Relaxed structures: Cmcm MgTi2O5(001) on P42/mnm SnO2(101)

3 cells of MgTi2O5(001) on 2 of SnO2(101), with [310] along [1-1-1]; the film is strained by +2.4% and −2.1% in the plane and −0.1% along its normal. The learned potential PET-MAD placed the film on the substrate, for up to three pairs of terminations. DFT then relaxed up to 6 Å on each side of the interface, with the rest of the substrate held and the rest of the film rigid, and the same atoms of each slab alone.

The interface (12 Mg, 116 O, 28 Sn and 24 Ti atoms), relaxed in r2SCAN+rVV10:
180
Lattice="4.7519 5.7317 0 -4.7519 5.7317 0 0 0 50.4" pbc="T T F"
O 1.494 3.852 6.608
O -3.876 6.72 6.609
O 0.876 6.72 6.609
O 1.494 9.583 6.608
Sn 0.182 5.092 7.482
Sn -2.557 7.959 7.482
Sn 2.195 7.959 7.482
Sn 0.182 10.824 7.482
O -0.911 3.379 8.182
O -1.466 6.245 8.18
O 3.286 6.245 8.18
O -0.911 9.11 8.182
O 1.455 2.027 9.363
O -3.832 4.892 9.364
O 0.92 4.892 9.364
O 1.455 7.759 9.363
Sn -0.032 3.222 10.09
Sn -2.345 6.088 10.089
Sn 2.407 6.088 10.089
Sn -0.032 8.953 10.09
O -0.927 1.568 10.91
O -1.452 4.433 10.908
O 3.3 4.433 10.908
O -0.927 7.299 10.91
O 0.924 3.098 11.937
O -3.3 5.964 11.937
O 1.452 5.964 11.937
O 0.923 8.829 11.937
Sn 0 1.436 12.749
Sn -2.376 4.302 12.749
Sn 2.376 4.302 12.749
Sn 0 7.168 12.749
O -1.452 2.64 13.561
O -0.923 5.506 13.561
O 3.828 5.506 13.561
O -1.452 8.372 13.561
O 0.924 1.306 14.594
O -3.3 4.172 14.594
O 1.452 4.172 14.594
O 0.923 7.037 14.594
Sn 0 5.376 15.406
Sn -2.376 8.242 15.406
Sn 2.376 8.242 15.406
Sn 0 11.107 15.406
O -0.924 3.714 16.218
O -1.452 6.58 16.218
O 3.3 6.58 16.218
O -0.923 9.446 16.218
O 1.452 2.38 17.251
O -3.828 5.246 17.251
O 0.923 5.246 17.251
O 1.452 8.111 17.251
Sn 0 3.584 18.063
Sn -2.376 6.45 18.063
Sn 2.376 6.45 18.063
Sn 0 9.316 18.063
O -0.923 1.922 18.875
O -1.452 4.788 18.875
O 3.299 4.788 18.875
O -0.924 7.654 18.875
O 0.914 3.457 19.915
O -3.319 6.344 19.908
O 1.478 6.298 19.911
O 0.9 9.205 19.91
Sn -0.041 1.828 20.736
Sn 2.416 4.604 20.707
Sn -2.397 4.694 20.714
Sn 0.039 7.502 20.707
O -1.557 3.006 21.491
O -0.852 5.813 21.486
O 3.771 5.909 21.544
O -1.441 8.644 21.509
O 0.922 1.643 22.567
O 1.595 4.444 22.56
O -3.375 4.656 22.567
O 0.905 7.41 22.605
Sn 0.151 5.585 23.278
Sn -2.503 3.031 23.39
Sn 4.589 5.818 23.407
Sn -2.279 8.401 23.388
O -0.703 3.881 23.965
O -0.986 9.788 24.092
O -1.383 6.65 24.161
O 3.305 7.292 24.231
O 1.452 2.672 25.178
O 1.067 5.995 25.236
O 1.492 9.412 25.276
O 0.081 0.26 25.46
Ti -0.349 2.581 25.543
Ti -0.669 6.27 25.947
Ti -0.212 9.912 25.891
O -0.812 8.088 26.202
O -0.772 4.303 26.325
O 2.713 4.37 27.014
Ti 2.028 6.145 27.008
O 2.75 7.9 26.978
O -2.204 6.169 27.14
Ti -2.44 4.085 27.159
Ti -2.559 8.146 27.15
O 0.45 2.315 27.423
O 0.542 10.027 27.615
O 0.428 6.282 27.661
Mg -0.944 2.217 28.88
O 2.923 6.136 28.941
O -1.81 8.11 28.933
Mg -0.991 10.034 28.92
O -1.75 4.154 28.954
Mg -1.048 6.142 28.973
O 0.424 2.369 30.297
O 0.424 6.19 30.297
O 0.424 10.011 30.297
Ti -2.598 4.201 30.765
O 2.617 4.224 30.805
O -2.135 6.134 30.805
Ti 2.154 6.111 30.765
Ti -2.598 8.022 30.765
O 2.617 8.045 30.805
Ti -0.425 2.345 32.096
O -0.889 4.237 32.056
O 3.862 6.147 32.056
Ti -0.425 6.166 32.096
O -0.889 8.058 32.056
Ti -0.425 9.987 32.096
O 1.304 2.266 32.564
O -3.448 4.177 32.564
O 1.304 6.088 32.564
O -1.243 2.325 33.918
Mg -2.005 4.234 33.918
O 3.509 4.235 33.918
O -1.242 6.146 33.918
Mg 2.747 6.144 33.918
Mg -2.005 8.055 33.918
O 1.304 2.268 35.272
O -3.448 4.178 35.272
O 1.304 6.089 35.272
Ti -0.425 2.344 35.743
Ti -0.424 6.165 35.743
Ti -0.424 9.986 35.743
O -0.889 4.236 35.782
O 3.863 6.147 35.782
O -0.889 8.057 35.782
O 2.616 4.223 37.033
O -2.136 6.134 37.033
O 2.616 8.044 37.033
Ti -2.597 4.2 37.072
Ti 2.155 6.111 37.072
Ti -2.597 8.022 37.072
O 0.425 2.366 37.54
O 0.425 6.187 37.54
O 0.425 10.008 37.54
Mg -1.017 2.317 38.896
O -1.783 4.227 38.897
Mg -1.017 6.139 38.896
O 2.969 6.137 38.897
O -1.783 8.048 38.897
Mg -1.017 9.96 38.896
O 0.428 2.297 40.252
O 0.428 6.119 40.252
O 0.428 9.94 40.252
Ti -2.617 4.215 40.701
Ti 2.134 6.125 40.701
Ti -2.617 8.036 40.701
O 2.597 4.224 40.759
O -2.155 6.135 40.759
O 2.597 8.045 40.759
O -0.855 4.221 41.951
O 3.897 6.131 41.951
O -0.855 8.042 41.951
Ti -0.45 2.314 42.092
Ti -0.45 6.136 42.092
Ti -0.45 9.957 42.092
O 1.294 2.315 42.575
O -3.458 4.226 42.575
O 1.294 6.137 42.575
Mg -1.886 4.223 43.676
Mg 2.866 6.133 43.676
Mg -1.886 8.044 43.676
O -1.344 2.313 43.787
O 3.408 4.223 43.787
O -1.344 6.134 43.787

The strained slab of Cmcm MgTi2O5(001) alone (12 Mg, 60 O and 24 Ti atoms), relaxed in r2SCAN+rVV10:
96
Lattice="4.7519 5.7317 0 -4.7519 5.7317 0 0 0 32" pbc="T T F"
O 1.308 2.306 6.78
O -3.443 4.216 6.78
O 1.308 6.127 6.78
O -0.821 4.213 7.326
O 3.931 6.124 7.326
O -0.821 8.034 7.326
Ti -0.321 2.301 7.443
Ti -0.321 6.122 7.443
Ti -0.321 9.943 7.443
Ti -2.498 4.213 8.451
O 2.621 4.215 8.533
O -2.131 6.125 8.533
Ti 2.254 6.123 8.451
Ti -2.498 8.034 8.451
O 2.621 8.036 8.533
O 0.459 2.296 9.075
O 0.459 6.118 9.075
O 0.459 9.939 9.075
Mg -1.044 2.307 10.418
O -1.786 4.218 10.375
Mg -1.044 6.128 10.418
O 2.966 6.128 10.375
O -1.785 8.039 10.375
Mg -1.044 9.949 10.418
O 0.429 2.37 11.736
O 0.429 6.191 11.736
O 0.429 10.012 11.736
Ti -2.594 4.202 12.204
O 2.621 4.225 12.245
O -2.131 6.135 12.245
Ti 2.158 6.112 12.204
Ti -2.594 8.023 12.204
O 2.621 8.046 12.245
Ti -0.421 2.346 13.535
O -0.885 4.238 13.495
O 3.867 6.148 13.495
Ti -0.421 6.167 13.535
O -0.885 8.059 13.495
Ti -0.421 9.988 13.535
O 1.308 2.268 14.004
O -3.444 4.178 14.004
O 1.308 6.089 14.004
O -1.238 2.326 15.358
Mg -2.001 4.235 15.358
O -1.238 6.147 15.358
Mg 2.751 6.145 15.358
Mg -2.001 8.056 15.358
O -1.238 9.968 15.358
O 1.308 2.269 16.712
O -3.444 4.179 16.712
O 1.308 6.09 16.712
Ti -0.42 2.345 17.182
O -0.885 4.237 17.222
O 3.867 6.148 17.222
Ti -0.42 6.166 17.182
O -0.885 8.058 17.222
Ti -0.42 9.987 17.182
Ti -2.593 4.202 18.512
O 2.621 4.225 18.473
O -2.131 6.135 18.473
Ti 2.159 6.112 18.512
Ti -2.593 8.023 18.512
O 2.621 8.046 18.473
O 0.429 2.367 18.98
O 0.429 6.188 18.98
O 0.429 10.009 18.98
Mg -1.012 2.319 20.336
O -1.778 4.228 20.336
Mg -1.012 6.14 20.336
O 2.974 6.138 20.336
O -1.778 8.049 20.336
Mg -1.012 9.961 20.336
O 0.432 2.299 21.692
O 0.432 6.12 21.692
O 0.432 9.941 21.692
Ti -2.613 4.216 22.14
Ti 2.139 6.127 22.14
Ti -2.613 8.037 22.14
O 2.601 4.225 22.199
O -2.151 6.136 22.199
O 2.601 8.046 22.199
O -0.851 4.222 23.391
O 3.901 6.132 23.391
O -0.851 8.043 23.391
Ti -0.445 2.316 23.532
Ti -0.445 6.137 23.532
Ti -0.445 9.958 23.532
O 1.299 2.317 24.014
O -3.453 4.227 24.014
O 1.299 6.138 24.014
Mg -1.882 4.224 25.116
Mg 2.87 6.134 25.116
Mg -1.882 8.045 25.116
O -1.339 2.314 25.226
O 3.413 4.224 25.226
O -1.339 6.135 25.226

The interface (12 Mg, 116 O, 28 Sn and 24 Ti atoms), relaxed in r2SCAN+rVV10:
180
Lattice="4.7519 5.7317 0 -4.7519 5.7317 0 0 0 51.2" pbc="T T F"
O 1.494 3.852 6.878
O -3.876 6.72 6.879
O 0.876 6.72 6.879
O 1.494 9.583 6.878
Sn 0.182 5.092 7.752
Sn -2.557 7.959 7.752
Sn 2.195 7.959 7.752
Sn 0.182 10.824 7.752
O -0.911 3.379 8.452
O -1.466 6.245 8.45
O 3.286 6.245 8.45
O -0.911 9.11 8.452
O 1.455 2.027 9.633
O -3.832 4.892 9.634
O 0.92 4.892 9.634
O 1.455 7.759 9.633
Sn -0.032 3.222 10.36
Sn -2.345 6.088 10.359
Sn 2.407 6.088 10.359
Sn -0.032 8.953 10.36
O -0.927 1.568 11.18
O -1.452 4.433 11.178
O 3.3 4.433 11.178
O -0.927 7.299 11.18
O 0.924 3.098 12.207
O -3.3 5.964 12.207
O 1.452 5.964 12.207
O 0.923 8.829 12.207
Sn 0 1.436 13.019
Sn -2.376 4.302 13.019
Sn 2.376 4.302 13.019
Sn 0 7.168 13.019
O -1.452 2.64 13.832
O -0.923 5.506 13.832
O 3.828 5.506 13.832
O -1.452 8.372 13.832
O 0.924 1.306 14.864
O -3.3 4.172 14.864
O 1.452 4.172 14.864
O 0.923 7.037 14.864
Sn 0 5.376 15.676
Sn -2.376 8.242 15.676
Sn 2.376 8.242 15.676
Sn 0 11.107 15.676
O -0.924 3.714 16.488
O -1.452 6.58 16.488
O 3.3 6.58 16.488
O -0.923 9.446 16.488
O 1.452 2.38 17.521
O -3.828 5.246 17.521
O 0.923 5.246 17.521
O 1.452 8.111 17.521
Sn 0 3.584 18.333
Sn -2.376 6.45 18.333
Sn 2.376 6.45 18.333
Sn 0 9.316 18.333
O -0.923 1.922 19.145
O -1.452 4.788 19.145
O 3.299 4.788 19.145
O -0.924 7.654 19.145
O 0.915 3.431 20.162
O -3.297 6.348 20.181
O 1.453 6.299 20.172
O 0.933 9.212 20.201
Sn -0.019 1.803 20.973
Sn 2.34 4.597 20.971
Sn -2.351 4.729 21.003
Sn 0.045 7.519 21.006
O 3.76 5.862 21.68
O -1.451 3.051 21.757
O -0.837 5.861 21.814
O -1.453 8.673 21.783
O 0.862 1.564 22.828
O 1.49 4.421 22.848
O -3.352 4.614 22.883
O 1.003 7.464 22.898
Sn 4.479 5.645 23.511
Sn -2.266 3.016 23.626
Sn -2.331 8.328 23.628
Sn 0.208 5.728 23.731
O -0.874 4.209 24.448
O -1.356 6.796 24.438
O 3.339 7.055 24.364
O -1.111 9.827 24.419
O 1.544 2.408 25.637
Mg -2.042 5.34 25.659
O 1.289 5.766 25.691
O 1.681 9.26 25.677
Mg 2.416 4.169 25.965
Mg 2.375 7.392 26.02
O -0.84 1.866 27.128
O -0.85 9.65 27.146
O -0.914 5.676 27.177
Ti 0.94 1.974 27.368
O -3.402 5.748 27.373
Ti 0.893 9.54 27.512
O 1.347 3.925 27.733
Ti 0.78 5.75 27.703
O 1.311 7.616 27.718
O -2.193 3.856 28.841
O -2.192 7.661 28.791
Ti -1.782 5.773 28.907
O 2.614 5.766 28.942
Ti 3.061 3.862 28.959
Ti 3.112 7.676 28.96
O 0.065 1.992 29.355
O -0.048 5.806 29.439
O 0.052 9.558 29.361
Mg 1.452 1.939 30.736
O -2.547 5.761 30.745
Mg 1.462 9.571 30.74
O 2.241 3.833 30.754
Mg 1.467 5.769 30.752
O 2.251 7.679 30.762
O 0.018 1.873 32.106
O 0.018 5.694 32.106
O 0.018 9.515 32.106
O -2.174 3.842 32.616
Ti 3.042 3.86 32.577
Ti -1.71 5.77 32.577
O 2.577 5.752 32.616
O -2.174 7.663 32.616
Ti 3.042 7.681 32.577
Ti 0.87 1.896 33.906
O 1.331 3.829 33.867
O -3.421 5.74 33.867
Ti 0.87 5.717 33.906
O 1.331 7.65 33.867
Ti 0.87 9.538 33.906
O -0.861 1.972 34.375
O -0.86 5.793 34.375
O -0.861 9.614 34.375
O -3.068 3.832 35.731
Mg 2.45 3.834 35.73
Mg -2.302 5.744 35.73
O 1.684 5.743 35.731
O -3.068 7.653 35.731
Mg 2.45 7.655 35.73
O -0.861 1.975 37.087
O -0.861 5.796 37.087
O -0.861 9.617 37.087
Ti 0.869 1.896 37.555
O 1.332 3.829 37.595
O -3.42 5.74 37.595
Ti 0.869 5.717 37.555
O 1.332 7.651 37.595
Ti 0.869 9.538 37.555
O -2.175 3.842 38.846
O 2.577 5.753 38.846
O -2.175 7.663 38.846
Ti 3.041 3.861 38.886
Ti -1.71 5.772 38.886
Ti 3.041 7.682 38.886
O 0.019 1.872 39.354
O 0.019 5.693 39.354
O 0.019 9.514 39.354
Mg 1.485 1.942 40.675
O 2.229 3.852 40.723
O -2.522 5.762 40.723
Mg 1.485 5.763 40.675
O 2.23 7.673 40.723
Mg 1.485 9.584 40.675
O -0.005 1.959 42.026
O -0.005 5.78 42.026
O -0.005 9.601 42.026
O -2.178 3.855 42.57
Ti 2.948 3.86 42.643
Ti -1.804 5.771 42.643
O 2.574 5.765 42.57
O -2.178 7.676 42.57
Ti 2.948 7.681 42.643
Ti 0.778 1.949 43.658
Ti 0.778 5.77 43.658
Ti 0.778 9.591 43.658
O 1.275 3.857 43.784
O -3.477 5.768 43.784
O 1.275 7.678 43.784
O -0.856 1.939 44.316
O -0.856 5.76 44.316
O -0.856 9.581 44.316

The strained slab of Cmcm MgTi2O5(001) alone (12 Mg, 60 O and 24 Ti atoms), relaxed in r2SCAN+rVV10:
96
Lattice="4.7519 5.7317 0 -4.7519 5.7317 0 0 0 32" pbc="T T F"
O -2.977 3.845 6.78
O 1.775 5.755 6.78
O -2.977 7.666 6.78
Mg 2.323 3.845 6.879
Mg -2.429 5.755 6.879
Mg 2.323 7.666 6.879
O -0.858 1.932 7.984
O -0.858 5.753 7.984
O -0.858 9.574 7.984
Ti 0.883 1.934 8.474
Ti 0.884 5.755 8.474
Ti 0.883 9.576 8.474
O 1.296 3.844 8.608
O -3.457 5.755 8.608
O 1.295 7.665 8.608
O -2.165 3.843 9.8
O 2.587 5.753 9.8
O -2.165 7.664 9.8
Ti 3.046 3.842 9.861
Ti -1.705 5.752 9.86
Ti 3.046 7.663 9.86
O 0.008 1.937 10.303
O 0.009 5.758 10.304
O 0.008 9.58 10.303
Mg 1.461 1.928 11.653
O 2.234 3.84 11.664
Mg 1.461 5.75 11.653
O -2.518 5.75 11.664
O 2.234 7.661 11.664
Mg 1.46 9.571 11.653
O 0.019 1.866 13.019
O 0.019 5.687 13.019
O 0.019 9.508 13.019
O -2.174 3.834 13.528
Ti 3.043 3.852 13.489
O 2.578 5.745 13.528
Ti -1.709 5.763 13.489
O -2.174 7.655 13.528
Ti 3.043 7.673 13.489
Ti 0.87 1.888 14.819
O 1.332 3.822 14.779
O -3.42 5.732 14.779
Ti 0.871 5.709 14.819
O 1.332 7.643 14.779
Ti 0.87 9.53 14.819
O -0.86 1.964 15.287
O -0.86 5.785 15.287
O -0.86 9.607 15.287
O -3.067 3.825 16.643
Mg 2.451 3.826 16.642
Mg -2.301 5.737 16.642
O 1.685 5.735 16.643
O -3.067 7.646 16.643
Mg 2.451 7.647 16.642
O -0.86 1.967 17.999
O -0.86 5.788 17.999
O -0.86 9.61 17.999
Ti 0.869 1.888 18.467
O 1.332 3.822 18.507
O -3.419 5.732 18.507
Ti 0.87 5.71 18.467
O 1.333 7.643 18.507
Ti 0.87 9.531 18.467
O -2.174 3.835 19.758
Ti 3.042 3.854 19.798
O 2.578 5.745 19.758
Ti -1.71 5.764 19.798
O -2.174 7.656 19.758
Ti 3.042 7.675 19.798
O 0.02 1.865 20.267
O 0.02 5.686 20.267
O 0.02 9.507 20.267
Mg 1.486 1.934 21.587
O 2.23 3.844 21.635
O -2.522 5.755 21.635
Mg 1.486 5.755 21.587
O 2.23 7.665 21.635
Mg 1.486 9.577 21.587
O -0.004 1.951 22.938
O -0.004 5.772 22.938
O -0.004 9.593 22.938
O -2.177 3.847 23.482
O 2.575 5.758 23.482
O -2.177 7.668 23.482
Ti 2.949 3.853 23.555
Ti -1.803 5.763 23.555
Ti 2.949 7.674 23.555
Ti 0.779 1.942 24.57
Ti 0.779 5.763 24.57
Ti 0.779 9.584 24.57
O 1.276 3.85 24.696
O -3.476 5.76 24.696
O 1.276 7.671 24.696
O -0.855 1.932 25.229
O -0.855 5.753 25.229
O -0.855 9.574 25.229
